Relaxed structures: P-3m1 La2O3(0001) on I4/mmm Th2N2Te(101)

4 cells of La2O3(0001) on 2 of Th2N2Te(101), with [11-20] along [010]; the film is strained by +4.4% and +0.9% in the plane and −3.4% along its normal. The learned potential PET-MAD placed the film on the substrate, for up to three pairs of terminations. DFT then relaxed up to 6 Å on each side of the interface, with the rest of the substrate held and the rest of the film rigid, and the same atoms of each slab alone.

The interface (24 La, 20 N, 36 O, 10 Te and 20 Th atoms), relaxed in r2SCAN+rVV10:
110
Lattice="4.0962 0 0 0 13.7121 0 0 0 50.4" pbc="T T F"
Th 4.093 0.303 7.197
Th 2.045 7.159 7.197
N 2.046 1.239 7.28
N 4.094 8.095 7.28
Te 0.002 4.671 8.257
Te 2.05 11.527 8.257
N 4.095 1.004 9.243
N 2.046 7.86 9.243
Th 2.042 2.127 9.467
Th 4.091 8.983 9.467
Th 2.045 6.23 10.961
Th 4.093 13.086 10.961
N 2.047 0.517 11.213
N 4.095 7.373 11.213
Te 0 3.671 12.185
Te 2.048 10.527 12.185
N 2.048 6.793 13.163
N 0 13.649 13.163
Th 2.048 1.025 13.503
Th 0 7.881 13.503
Th 2.048 5.093 14.777
Th 0 11.949 14.777
N 0 6.181 15.117
N 2.048 13.037 15.117
Te 0 2.447 16.095
Te 2.048 9.303 16.095
N 2.048 5.569 17.072
N 0 12.425 17.072
Th 0 6.658 17.412
Th 2.048 13.514 17.412
Th 2.048 3.869 18.686
Th 0 10.725 18.686
N 0 4.958 19.026
N 2.048 11.814 19.026
Te 0 1.224 20.004
Te 2.048 8.08 20.004
N 2.042 4.388 20.99
N 0.005 11.246 20.989
Th 4.092 5.517 21.244
Th 2.053 12.374 21.244
Th 2.037 2.821 22.8
Th 0.01 9.678 22.8
N 4.085 3.888 22.935
N 2.058 10.747 22.933
Te 0.017 0.326 23.976
Te 2.029 7.178 23.964
Th 4.058 4.854 25.011
Th 2.085 11.707 25.013
N 2.037 3.684 25.096
N 0.01 10.538 25.09
O 3.62 5.259 27.182
O 2.53 12.11 27.184
La 2.48 2.994 27.619
La 3.671 9.847 27.616
O 0.458 1.961 27.9
O 1.599 8.812 27.854
La 1.543 6.496 28.078
La 0.518 13.347 28.089
O 2.584 0.421 29.336
O 3.564 7.296 29.332
O 1.59 4.42 29.373
O 0.474 11.265 29.383
La 1.111 1.901 30.85
La 3.27 5.321 30.887
La 0.935 8.76 30.854
La 2.874 12.173 30.888
O 3.153 2.955 31.464
O 1.208 6.508 31.514
O 2.992 9.809 31.469
O 0.841 13.364 31.515
O 1.022 1.921 33.29
O 3.071 5.349 33.29
O 1.022 8.777 33.29
O 3.071 12.205 33.29
La 3.074 3.023 33.903
La 1.026 6.451 33.903
La 3.074 9.879 33.903
La 1.026 13.307 33.903
O 3.069 0.772 35.34
O 1.021 4.2 35.34
O 3.069 7.628 35.34
O 1.021 11.056 35.34
La 1.026 1.943 36.769
La 3.074 5.371 36.769
La 1.026 8.799 36.769
La 3.074 12.227 36.769
O 3.074 3.046 37.388
O 1.026 6.474 37.388
O 3.074 9.902 37.388
O 1.026 13.33 37.388
O 1.025 1.95 39.148
O 3.073 5.378 39.148
O 1.025 8.806 39.148
O 3.073 12.234 39.148
La 3.073 3.056 39.782
La 1.025 6.484 39.782
La 3.073 9.912 39.782
La 1.025 13.34 39.782
O 3.075 0.805 41.204
O 1.027 4.233 41.204
O 3.075 7.661 41.204
O 1.027 11.089 41.204
La 1.03 2.124 42.701
La 3.078 5.552 42.701
La 1.03 8.98 42.701
La 3.078 12.408 42.701
O 3.078 3.196 43.26
O 1.03 6.624 43.26
O 3.078 10.052 43.26
O 1.03 13.48 43.26

The strained slab of P-3m1 La2O3(0001) alone (24 La and 36 O atoms), relaxed in r2SCAN+rVV10:
60
Lattice="4.0962 0 0 0 13.7121 0 0 0 30.24" pbc="T T F"
O 1.022 1.91 7.275
O 3.07 5.338 7.275
O 1.022 8.766 7.275
O 3.07 12.194 7.275
La 3.074 2.998 7.811
La 1.026 6.426 7.811
La 3.074 9.854 7.811
La 1.026 13.282 7.811
O 3.065 0.851 9.262
O 1.017 4.279 9.262
O 3.065 7.707 9.262
O 1.017 11.135 9.262
La 1.021 2.02 10.67
La 3.069 5.449 10.67
La 1.021 8.877 10.67
La 3.069 12.305 10.67
O 3.069 3.136 11.285
O 1.021 6.564 11.285
O 3.069 9.992 11.285
O 1.021 13.42 11.285
O 1.02 2.04 13.072
O 3.068 5.468 13.072
O 1.02 8.896 13.072
O 3.068 12.324 13.072
La 3.071 3.141 13.685
La 1.023 6.569 13.685
La 3.071 9.997 13.685
La 1.023 13.425 13.685
O 3.066 0.89 15.122
O 1.018 4.318 15.122
O 3.066 7.746 15.122
O 1.018 11.175 15.122
La 1.023 2.062 16.551
La 3.071 5.49 16.551
La 1.023 8.918 16.551
La 3.071 12.346 16.551
O 3.071 3.165 17.17
O 1.023 6.593 17.17
O 3.071 10.021 17.17
O 1.023 13.449 17.17
O 1.022 2.069 18.931
O 3.071 5.497 18.931
O 1.022 8.925 18.931
O 3.071 12.353 18.931
La 3.071 3.174 19.564
La 1.022 6.602 19.564
La 3.071 10.03 19.564
La 1.022 13.458 19.564
O 3.072 0.923 20.986
O 1.024 4.351 20.986
O 3.072 7.779 20.986
O 1.024 11.207 20.986
La 1.027 2.243 22.483
La 3.075 5.671 22.483
La 1.027 9.099 22.483
La 3.075 12.527 22.483
O 3.075 3.314 23.042
O 1.027 6.742 23.042
O 3.075 10.17 23.042
O 1.027 13.598 23.042
